Relaxed surfaces of ZnSiAl4As6 (I-42d)

Miller indices refer to the conventional cell with roughly a = 5.6 Å, c = 33.5 Å. A slab's termination, or an adsorbate's site, needn't be the most stable one. Unless it was free, the lattice is the bulk crystal's, which may come from another functional.

A (110) slab (24 Al, 36 As, 6 Si and 6 Zn atoms), relaxed in r2SCAN:
72
Lattice="7.9952 0 0 -3.9976 16.818 0 0 0 24.0256" pbc="T T F"
As 0.024 1.357 6.616
As -0.02 12.499 6.744
As 0.104 7 6.793
As 3.897 6.995 6.82
As 4.011 12.61 6.833
As 3.975 1.22 6.96
Al 6.064 2.416 7.452
Al 1.928 2.478 7.501
Si 1.995 8.085 7.531
Zn 6.003 8.08 7.469
Al -1.947 13.736 7.472
Al 1.942 13.693 7.484
Zn 0.005 0.205 8.826
Al -0.001 5.745 8.912
Al 3.997 5.713 8.928
Al -0.021 11.313 8.908
Al 4.018 11.296 8.907
Si 3.995 0.062 9.012
As 6.011 4.294 8.969
As 1.995 9.891 8.978
As 1.988 15.578 9.013
As 1.981 4.306 9.1
As -1.993 9.863 9.096
As -1.989 15.572 9.05
As -0.007 1.437 11.007
As 4.012 1.435 10.976
Al 6 2.897 11.036
As -0.057 7.124 10.977
As 4.055 7.125 10.968
Zn 2.002 8.472 11.032
As 0.031 12.711 10.977
As 3.969 12.678 10.956
Al 2.02 14.155 11.038
Al 2.001 2.852 11.085
Si -2.002 8.507 11.052
Al -2.017 14.105 11.051
Al 0.002 11.261 12.941
Si -0.003 0.098 12.973
Zn 4 0.063 12.994
As 2.03 4.302 13.049
Al -0.018 5.696 12.975
Al 4.019 5.746 12.988
As -2.006 9.846 13.018
As 2.013 9.844 13.049
Al 4.001 11.306 12.99
As -2.056 15.533 13.049
As 5.968 4.269 13.07
As 2.056 15.534 13.057
As 0.006 1.454 14.929
As -0.018 12.715 14.926
As 3.994 1.482 15.047
As 0.01 7.163 14.975
As 3.987 7.169 15.012
Si 1.996 8.471 15.013
Al 1.978 2.904 15.118
Al 6.016 2.887 15.118
As 4.012 12.703 15.056
Al 1.998 14.122 15.097
Al -2 14.154 15.113
Zn -1.994 8.614 15.199
Al 3.941 5.284 16.542
Al -0.071 10.887 16.525
Si -0.004 16.494 16.495
Al 0.052 5.327 16.554
Al 4.065 10.825 16.574
Zn 4.004 16.489 16.556
As 1.976 9.629 17.066
As 6.01 4.201 17.193
As -1.895 15.409 17.233
As 1.898 15.404 17.205
As 1.979 4.09 17.281
As -1.974 9.766 17.409

A (106) slab (48 Al, 72 As, 12 Si and 12 Zn atoms), relaxed in r2SCAN:
144
Lattice="5.6534 0 0 0 47.7701 0 0 0 24.0177" pbc="T T F"
As 4.164 37.805 6.549
As 4.202 29.728 6.714
As 4.047 33.746 6.735
As 4.227 41.843 6.69
As 4.228 2.116 6.782
As 4.26 21.883 6.797
As 4.218 25.647 6.815
As 4.112 6.111 6.894
As 4.241 10.104 6.935
As 4.104 17.864 6.924
As 4.052 45.835 6.864
As 4.236 13.837 7.027
Zn 5.301 35.807 7.24
Al 5.309 39.774 7.272
Zn 5.323 0.064 7.42
Al 5.329 27.747 7.437
Al 5.306 31.803 7.377
Al 5.316 43.86 7.437
Al 5.316 4.084 7.553
Al 5.292 19.842 7.628
Si 5.318 23.75 7.602
Al 5.302 8.025 7.683
Si 5.347 11.91 7.744
Al 5.328 15.915 7.712
Al 2.974 37.784 8.659
Al 2.924 29.828 8.802
Si 2.905 33.804 8.767
As 1.542 35.742 8.781
As 1.502 39.781 8.835
Al 2.915 41.809 8.751
Al 2.984 1.994 8.867
Al 2.897 25.796 8.928
As 1.536 31.84 8.886
As 1.554 43.85 8.936
Si 2.916 45.815 8.904
Zn 2.96 21.805 8.974
As 1.487 23.782 9.043
As 1.512 27.817 8.969
As 1.537 47.755 8.979
As 1.53 3.988 9.122
Al 2.941 5.999 9.06
Zn 2.955 9.933 9.144
Al 2.892 13.884 9.134
Al 2.942 17.905 9.104
As 1.465 11.902 9.232
As 1.533 15.91 9.25
As 1.46 19.871 9.223
As 1.477 7.985 9.267
As 4.27 33.777 10.747
Al 0.089 35.764 10.767
As 4.355 37.773 10.758
Al 0.088 39.81 10.848
As 4.269 41.778 10.845
As 4.269 29.799 10.892
Zn 0.063 31.799 10.868
Zn 0.073 43.77 10.91
As 4.294 45.768 10.871
Al 0.089 0.004 10.992
As 4.292 2.01 10.984
As 4.332 21.774 11.041
As 4.318 25.783 10.964
Al 0.067 27.823 10.986
Al 0.095 3.979 11.131
As 4.343 6.021 11.119
Al 0.074 23.785 11.074
Si 0.097 7.938 11.229
As 4.354 9.879 11.171
As 4.254 13.905 11.184
As 4.336 17.93 11.156
Si 0.083 19.852 11.186
Al 0.073 11.908 11.306
Al 0.07 15.879 11.261
Al 2.9 37.768 12.711
Si 2.91 29.825 12.832
Al 2.897 33.798 12.757
As 1.428 35.772 12.833
As 1.527 39.797 12.846
Si 2.923 41.738 12.789
Al 2.9 25.892 12.943
As 1.509 31.747 12.861
As 1.516 43.655 12.899
Al 2.922 45.698 12.887
Al 2.916 1.903 13.026
Al 2.893 21.854 13.032
As 1.506 27.902 12.977
As 1.465 47.667 13.034
As 1.467 3.908 13.147
Zn 2.9 5.907 13.108
Zn 2.89 17.877 13.149
As 1.442 19.878 13.125
As 1.491 23.894 13.054
As 1.443 7.899 13.172
Al 2.914 9.867 13.169
As 1.528 11.903 13.26
Al 2.916 13.913 13.25
As 1.443 15.9 13.271
As 4.287 29.806 14.795
As 4.359 33.767 14.768
As 4.292 37.774 14.786
As 4.304 41.692 14.751
Al 0.115 31.772 14.914
Al 0.066 35.793 14.884
Zn 0.129 39.744 14.874
As 4.357 45.688 14.896
As 4.364 1.922 15.039
As 4.338 21.86 15.048
As 4.313 25.895 14.975
Zn 0.134 27.872 15.043
Al 0.114 43.678 14.957
Si 0.089 3.862 15.114
As 4.38 5.827 15.082
As 4.363 17.837 15.132
Al 0.071 23.881 15.089
As 4.329 9.896 15.183
As 4.368 13.935 15.237
Al 0.097 19.848 15.215
Al 0.158 47.683 15.151
Al 0.089 7.868 15.267
Si 0.078 15.872 15.251
Al 0.147 11.893 15.359
Al 2.501 33.761 16.306
Si 2.521 37.767 16.273
Al 2.475 41.652 16.335
Si 2.491 25.927 16.416
Al 2.465 29.835 16.39
Al 2.489 45.592 16.464
Zn 2.496 1.842 16.597
Al 2.489 5.816 16.581
Al 2.479 17.874 16.641
Al 2.503 21.93 16.581
Al 2.482 9.902 16.746
Zn 2.475 13.87 16.777
As 1.409 35.84 16.991
As 1.278 31.813 17.093
As 1.415 39.573 17.083
As 1.285 43.565 17.124
As 1.226 3.842 17.154
As 1.391 24.029 17.203
As 1.434 27.794 17.22
As 1.401 47.561 17.236
As 1.4 7.834 17.327
As 1.22 15.931 17.283
As 1.375 19.949 17.304
As 1.337 11.872 17.469

A (105) slab (24 Al, 36 As, 6 Si and 6 Zn atoms), relaxed in r2SCAN with the first 26 atoms held:
72
Lattice="5.6534 0 0 -2.8267 21.9682 0 0 0 26.6986" pbc="T T F"
Zn 2.827 3.782 11.073
As 1.37 1.821 11.298
Al 0 21.826 11.467
As -1.366 19.804 11.614
Al 0 17.781 11.76
As -1.457 15.818 11.929
Zn 0 13.857 12.155
As -1.434 11.881 12.398
Al 0 9.887 12.51
As 4.24 7.88 12.732
Al 0 5.888 12.842
As 4.261 3.883 13.061
Si 0 1.964 13.237
As 4.284 0.029 13.43
Al 2.827 19.962 13.592
As 1.366 17.985 13.778
Al 2.827 16.009 13.963
As 1.457 13.972 14.125
Si 2.827 12.038 14.319
As 1.434 10.119 14.494
Al 2.827 8.114 14.713
As 1.413 6.122 14.823
Al 2.827 4.115 15.045
As 1.392 2.121 15.158
Zn 2.827 0.145 15.401
As -1.457 20.152 15.626
As 1.322 1.521 7.127
As 1.423 5.688 7.055
As -1.575 19.478 7.395
Al 2.412 3.593 7.693
As -1.673 15.486 7.927
Al -0.412 21.489 7.906
As 4.127 11.511 8.196
Zn -0.417 17.556 8.254
As 4.134 7.459 8.551
Al -0.411 13.587 8.702
Si 0.041 5.689 8.912
Al -0.373 9.553 8.962
As 4.348 3.708 9.127
Al 0.028 1.654 9.192
Al 2.905 19.633 9.507
As 1.425 21.634 9.476
As 1.47 17.625 9.8
Si 2.831 15.689 9.939
As 1.479 13.745 10.199
Al 2.876 11.725 10.294
As 1.456 9.732 10.524
Al 2.867 7.696 10.658
As 1.392 5.758 10.882
Al -0.009 18.189 15.765
As -1.321 16.128 15.952
Al 0.076 14.099 16.176
As -1.437 12.153 16.257
Zn 0.125 10.238 16.594
As 4.265 8.272 16.699
Al 0.064 6.283 16.899
As 4.283 4.262 17.036
Al 0.068 2.287 17.239
As 4.286 0.25 17.397
Al 2.491 15.977 17.476
Si 2.86 20.301 17.566
As 1.567 18.271 17.727
Al 2.376 12.213 17.821
Si 2.355 8.382 18.023
As 1.172 14.249 18.419
Al 2.448 4.489 18.536
As 1.344 10.299 18.816
Al 2.395 0.532 18.876
As 1.317 6.557 19.048
Zn -0.082 19.173 19.078
As 1.264 2.564 19.383
As -1.782 20.597 19.702

A (107) slab (24 Al, 36 As, 6 Si and 6 Zn atoms), relaxed in r2SCAN with the first 28 atoms held:
72
Lattice="5.6534 0 0 -2.8267 25.9686 0 0 0 24.7774" pbc="T T F"
Al 2.827 8.095 10.366
As 1.434 10.108 10.485
Si 2.827 12.03 10.631
As 1.457 13.969 10.763
Al 2.827 16.004 10.942
As 1.366 17.984 11.089
Al 2.827 19.963 11.236
As 1.457 21.998 11.415
Si 2.827 23.937 11.547
As 1.434 25.859 11.693
Al 0 1.904 11.812
As 4.24 3.886 12.035
Al 0 5.902 12.151
As 4.219 7.887 12.372
Zn 0 9.876 12.462
As 4.196 11.847 12.566
Al 0 13.811 12.727
As -1.366 15.83 12.92
Al 0 17.849 13.112
As -1.457 19.812 13.273
Zn 0 21.784 13.377
As -1.434 23.772 13.467
Al 0 25.758 13.688
As 1.413 1.805 13.804
Al 2.827 3.787 14.028
As 1.434 5.8 14.146
Si 2.827 7.722 14.293
As 1.457 9.662 14.424
As 1.407 18.317 6.96
As 1.218 22.36 7.185
As 4.184 0.413 7.454
Si 2.128 16.208 7.722
Al 2.475 20.347 7.736
As 4.134 4.138 7.855
Al 2.414 24.262 8.035
As 4.054 8.175 8.207
Si 5.281 2.185 8.378
As 3.901 12.129 8.528
Al -0.404 6.166 8.66
As -1.448 16.171 8.847
Al -0.455 10.155 8.99
Al 0.022 18.122 9.009
Zn -0.339 13.992 9.127
As -1.33 20.158 9.278
Al 0.069 22.164 9.367
As -1.422 24.12 9.617
Zn 2.9 0.096 9.65
As 1.435 2.076 9.809
Al 2.842 4.086 10.002
As 1.441 6.087 10.169
Al 2.852 11.706 14.67
As 1.425 13.709 14.738
Al 2.911 15.704 15.021
As 1.47 17.728 15.098
Si 2.847 19.661 15.26
As 1.496 21.626 15.336
Al 2.921 23.606 15.571
As 1.602 25.637 15.612
Zn -0.477 5.699 15.801
Al 0.133 1.746 15.865
Al -0.442 9.59 15.918
As 3.979 3.391 16.168
Al -0.409 13.65 16.308
As 3.868 7.612 16.394
Zn -0.41 17.597 16.64
As 4.129 11.547 16.754
Al -0.377 21.609 16.855
As -1.575 15.542 17.144
Al -0.253 25.723 17.099
As -1.663 19.603 17.297
As 2.074 2.145 17.511
As -1.434 23.661 17.655
